Relaxed structures from a DFT study of CH2CNCH2 adsorbed on Al/Rh-terminated RhAl(110)

They can include metastable forms and reference structures, such as a clean host or a free molecule. Learned potentials proposed many of the starting structures, and made any amorphous part.

A slab (Al32C3H4NRh32), relaxed in rev-vdW-DF2 with the first 32 atoms held:
72
Lattice="10.3569 0 0 -3.4523 9.7646 0 0 0 22.5" pbc="T T F"
Rh 0.863 1.221 6
Al 3.452 1.221 6
Rh 6.042 1.221 6
Al 8.631 1.221 6
Al 0 3.662 6
Rh 2.589 3.662 6
Al 5.178 3.662 6
Rh 7.768 3.662 6
Rh -0.863 6.103 6
Al 1.726 6.103 6
Rh 4.315 6.103 6
Al 6.905 6.103 6
Al -1.726 8.544 6
Rh 0.863 8.544 6
Al 3.452 8.544 6
Rh 6.042 8.544 6
Al 0 0 8.114
Rh 2.589 0 8.114
Al 5.178 0 8.114
Rh 7.768 0 8.114
Rh -0.863 2.441 8.114
Al 1.726 2.441 8.114
Rh 4.315 2.441 8.114
Al 6.905 2.441 8.114
Al -1.726 4.882 8.114
Rh 0.863 4.882 8.114
Al 3.452 4.882 8.114
Rh 6.042 4.882 8.114
Rh -2.589 7.324 8.114
Al 0 7.324 8.114
Rh 2.589 7.324 8.114
Al 5.179 7.324 8.114
Rh 0.857 1.214 10.191
Al 8.608 1.205 10.228
Rh 5.989 1.252 10.219
Rh 2.599 3.655 10.229
Al 5.178 3.686 10.239
Rh 7.768 3.663 10.169
Rh -0.819 6.076 10.207
Rh 4.318 6.115 10.183
Al 6.928 6.121 10.223
Al -1.726 8.526 10.232
Rh 0.865 8.543 10.185
Rh 6.041 8.543 10.178
Al 3.451 8.562 10.231
Al 3.433 1.217 10.276
Al 0.011 3.647 10.259
Al 1.736 6.101 10.271
Rh 7.747 0 12.241
Rh 9.411 2.411 12.215
Rh 6.107 4.919 12.204
Rh -2.572 7.319 12.242
Rh 2.608 7.384 12.243
Rh -0.875 9.695 12.245
Rh 4.36 2.484 12.346
Rh 0.831 4.872 12.347
Al 1.601 2.234 12.431
Al 6.903 2.429 12.424
Al -1.724 4.895 12.427
Al 3.527 5.057 12.388
Al 5.166 0.021 12.462
Al 0.011 7.296 12.463
Al 5.218 7.366 12.472
Al 6.856 9.708 12.462
N 3.341 3.809 13.849
C 1.897 3.55 13.866
C 4.176 2.948 14.498
C 1.105 4.444 14.586
H 5.138 3.351 14.82
H 0.106 4.139 14.899
H 3.713 2.159 15.098
H 1.57 5.254 15.159

A slab (Al32C3H4NRh32), relaxed in rev-vdW-DF2 with the first 32 atoms held:
72
Lattice="10.3569 0 0 -3.4523 9.7646 0 0 0 22.5" pbc="T T F"
Rh 0.863 1.221 6
Al 3.452 1.221 6
Rh 6.042 1.221 6
Al 8.631 1.221 6
Al 0 3.662 6
Rh 2.589 3.662 6
Al 5.178 3.662 6
Rh 7.768 3.662 6
Rh -0.863 6.103 6
Al 1.726 6.103 6
Rh 4.315 6.103 6
Al 6.905 6.103 6
Al -1.726 8.544 6
Rh 0.863 8.544 6
Al 3.452 8.544 6
Rh 6.042 8.544 6
Al 0 0 8.114
Rh 2.589 0 8.114
Al 5.178 0 8.114
Rh 7.768 0 8.114
Rh -0.863 2.441 8.114
Al 1.726 2.441 8.114
Rh 4.315 2.441 8.114
Al 6.905 2.441 8.114
Al -1.726 4.882 8.114
Rh 0.863 4.882 8.114
Al 3.452 4.882 8.114
Rh 6.042 4.882 8.114
Rh -2.589 7.324 8.114
Al 0 7.324 8.114
Rh 2.589 7.324 8.114
Al 5.179 7.324 8.114
Rh 0.855 1.217 10.18
Al 0.006 3.666 10.228
Rh 2.584 3.655 10.171
Rh 7.762 3.673 10.19
Rh -0.863 6.113 10.171
Al 1.722 6.1 10.231
Rh 4.33 6.095 10.201
Al -1.737 8.538 10.232
Rh 0.866 8.556 10.197
Rh 6.027 8.55 10.178
Al 3.444 1.224 10.258
Rh 6.043 1.22 10.252
Al 8.635 1.215 10.257
Al 5.163 3.651 10.258
Al 6.9 6.105 10.259
Al 3.46 8.562 10.281
Rh -0.825 2.469 12.235
Rh 0.845 4.89 12.238
Rh -2.589 7.322 12.247
Rh 2.576 7.299 12.23
Rh -0.917 9.744 12.234
Rh 4.195 2.509 12.305
Al 7.01 2.475 12.338
Rh 5.984 4.879 12.293
Al -1.708 4.918 12.382
Al 3.385 4.891 12.429
Al -0.009 7.312 12.432
Al 5.198 7.321 12.428
Rh 4.399 9.744 12.367
Al 1.705 2.456 12.467
Al 1.622 9.713 12.472
Al 6.894 9.76 12.453
C 5.39 2.047 13.943
N 5.732 0.74 14.092
C 6.284 3.107 14.306
C 7.059 0.305 14.395
H 5.827 4.114 14.403
H 3.601 9.057 14.814
H 7.664 0.987 15.002
H 7.11 2.964 15.017

A slab (Al32C3H4NRh32), relaxed in rev-vdW-DF2 with the first 32 atoms held:
72
Lattice="10.3569 0 0 -3.4523 9.7646 0 0 0 22.5" pbc="T T F"
Rh 0.863 1.221 6
Al 3.452 1.221 6
Rh 6.042 1.221 6
Al 8.631 1.221 6
Al 0 3.662 6
Rh 2.589 3.662 6
Al 5.178 3.662 6
Rh 7.768 3.662 6
Rh -0.863 6.103 6
Al 1.726 6.103 6
Rh 4.315 6.103 6
Al 6.905 6.103 6
Al -1.726 8.544 6
Rh 0.863 8.544 6
Al 3.452 8.544 6
Rh 6.042 8.544 6
Al 0 0 8.114
Rh 2.589 0 8.114
Al 5.178 0 8.114
Rh 7.768 0 8.114
Rh -0.863 2.441 8.114
Al 1.726 2.441 8.114
Rh 4.315 2.441 8.114
Al 6.905 2.441 8.114
Al -1.726 4.882 8.114
Rh 0.863 4.882 8.114
Al 3.452 4.882 8.114
Rh 6.042 4.882 8.114
Rh -2.589 7.324 8.114
Al 0 7.324 8.114
Rh 2.589 7.324 8.114
Al 5.179 7.324 8.114
Rh 0.893 1.222 10.218
Rh 6.033 1.231 10.181
Al 8.63 1.217 10.221
Rh 2.601 3.632 10.224
Al -0.004 3.666 10.244
Rh 7.761 3.671 10.178
Rh -0.869 6.109 10.184
Al 1.727 6.097 10.233
Rh 4.322 6.094 10.18
Al 6.908 6.103 10.25
Al 3.456 8.536 10.24
Rh 6.052 8.536 10.173
Rh 0.841 8.552 10.203
Al 3.457 1.224 10.283
Al 5.187 3.667 10.251
Al -1.723 8.546 10.267
Rh 9.452 2.426 12.225
Rh 0.865 4.899 12.239
Rh 2.606 7.292 12.244
Rh 4.338 9.751 12.235
Rh 4.435 2.369 12.334
Rh 6.046 4.887 12.259
Rh -2.584 7.322 12.26
Al 6.894 9.76 12.348
Al 6.933 2.425 12.429
Al -1.716 4.875 12.425
Al 3.449 4.859 12.385
Al 5.183 7.317 12.432
Rh -0.769 9.723 12.39
Al 1.814 9.692 12.392
Al 0.02 7.303 12.457
Al 1.569 2.498 12.56
C 2.538 1.523 14.047
N 3.769 2.165 14.295
C 2.28 0.261 14.607
H -2.199 9.702 14.789
H -0.419 9.553 15.249
C 4.188 2.471 15.473
H 5.137 2.996 15.582
H 3.583 2.226 16.353

A slab (Al32C3H4NRh32), relaxed in rev-vdW-DF2 with the first 32 atoms held:
72
Lattice="10.3569 0 0 -3.4523 9.7646 0 0 0 22.5" pbc="T T F"
Rh 0.863 1.221 6
Al 3.452 1.221 6
Rh 6.042 1.221 6
Al 8.631 1.221 6
Al 0 3.662 6
Rh 2.589 3.662 6
Al 5.178 3.662 6
Rh 7.768 3.662 6
Rh -0.863 6.103 6
Al 1.726 6.103 6
Rh 4.315 6.103 6
Al 6.905 6.103 6
Al -1.726 8.544 6
Rh 0.863 8.544 6
Al 3.452 8.544 6
Rh 6.042 8.544 6
Al 0 0 8.114
Rh 2.589 0 8.114
Al 5.178 0 8.114
Rh 7.768 0 8.114
Rh -0.863 2.441 8.114
Al 1.726 2.441 8.114
Rh 4.315 2.441 8.114
Al 6.905 2.441 8.114
Al -1.726 4.882 8.114
Rh 0.863 4.882 8.114
Al 3.452 4.882 8.114
Rh 6.042 4.882 8.114
Rh -2.589 7.324 8.114
Al 0 7.324 8.114
Rh 2.589 7.324 8.114
Al 5.179 7.324 8.114
Rh 0.835 1.236 10.211
Al 3.448 1.227 10.246
Rh 6.04 1.222 10.175
Al 8.628 1.196 10.246
Rh 7.823 3.627 10.225
Rh 2.604 3.673 10.173
Al 5.2 3.675 10.234
Rh -0.861 6.101 10.189
Al 1.725 6.118 10.24
Rh 4.314 6.107 10.182
Al 6.907 6.086 10.235
Al 3.429 8.528 10.23
Rh 6.041 8.532 10.186
Rh 0.823 8.567 10.212
Al 0.018 3.674 10.262
Al -1.729 8.552 10.277
Rh 4.374 2.467 12.227
Rh 6.061 4.88 12.242
Rh 7.763 7.263 12.249
Rh 4.248 9.733 12.211
Rh 2.598 0.07 12.327
Al 1.825 2.55 12.323
Rh 0.889 4.912 12.251
Rh 2.568 7.324 12.251
Rh 9.499 2.384 12.361
Al 6.906 2.452 12.42
Al 6.833 9.575 12.405
Al -1.708 4.849 12.462
Al 3.49 4.92 12.463
Al 5.14 7.282 12.465
Al -0.014 7.351 12.46
Al 1.706 9.755 12.455
N 0.131 1.072 13.864
C 1.578 1.123 13.957
C 9.628 1.933 14.504
H 8.677 1.512 14.836
C 2.154 1.494 15.126
H -0.282 2.724 15.113
H 3.238 1.568 15.2
H 1.566 1.696 16.028

A slab (Al32C3H4NRh32), relaxed in rev-vdW-DF2 with the first 32 atoms held:
72
Lattice="10.3569 0 0 -3.4523 9.7646 0 0 0 22.5" pbc="T T F"
Rh 0.863 1.221 6
Al 3.452 1.221 6
Rh 6.042 1.221 6
Al 8.631 1.221 6
Al 0 3.662 6
Rh 2.589 3.662 6
Al 5.178 3.662 6
Rh 7.768 3.662 6
Rh -0.863 6.103 6
Al 1.726 6.103 6
Rh 4.315 6.103 6
Al 6.905 6.103 6
Al -1.726 8.544 6
Rh 0.863 8.544 6
Al 3.452 8.544 6
Rh 6.042 8.544 6
Al 0 0 8.114
Rh 2.589 0 8.114
Al 5.178 0 8.114
Rh 7.768 0 8.114
Rh -0.863 2.441 8.114
Al 1.726 2.441 8.114
Rh 4.315 2.441 8.114
Al 6.905 2.441 8.114
Al -1.726 4.882 8.114
Rh 0.863 4.882 8.114
Al 3.452 4.882 8.114
Rh 6.042 4.882 8.114
Rh -2.589 7.324 8.114
Al 0 7.324 8.114
Rh 2.589 7.324 8.114
Al 5.179 7.324 8.114
Rh 0.853 1.242 10.211
Al 3.459 1.214 10.243
Rh 6.045 1.215 10.182
Al 8.614 1.202 10.232
Rh 2.557 3.663 10.222
Al 5.182 3.667 10.223
Rh 7.773 3.653 10.173
Rh -0.834 6.088 10.22
Rh 4.305 6.113 10.173
Al 6.904 6.111 10.242
Rh 0.871 8.535 10.187
Al -1.725 8.551 10.238
Rh 6.039 8.552 10.185
Al -0.007 3.657 10.26
Al 1.725 6.101 10.274
Al 3.45 8.544 10.252
Rh 4.356 2.462 12.229
Rh 6.025 4.9 12.235
Rh -2.599 7.359 12.247
Rh -0.862 9.752 12.242
Rh 7.767 0.002 12.258
Rh 9.4 2.496 12.298
Al 3.48 4.896 12.343
Rh 2.585 7.325 12.266
Al 0.009 0.05 12.438
Al 5.172 0.014 12.428
Rh 0.791 4.902 12.407
Al 8.542 4.935 12.415
Al 5.185 7.339 12.43
Al 1.877 2.374 12.523
Al 6.894 2.466 12.452
Al -0.014 7.342 12.463
N 0.973 3.313 14.018
C -0.269 2.638 14.215
C 1.205 4.544 14.563
H 2.243 4.806 14.783
H 0.433 4.949 15.224
C -0.675 2.307 15.452
H 8.751 1.765 15.607
H -0.063 2.543 16.329
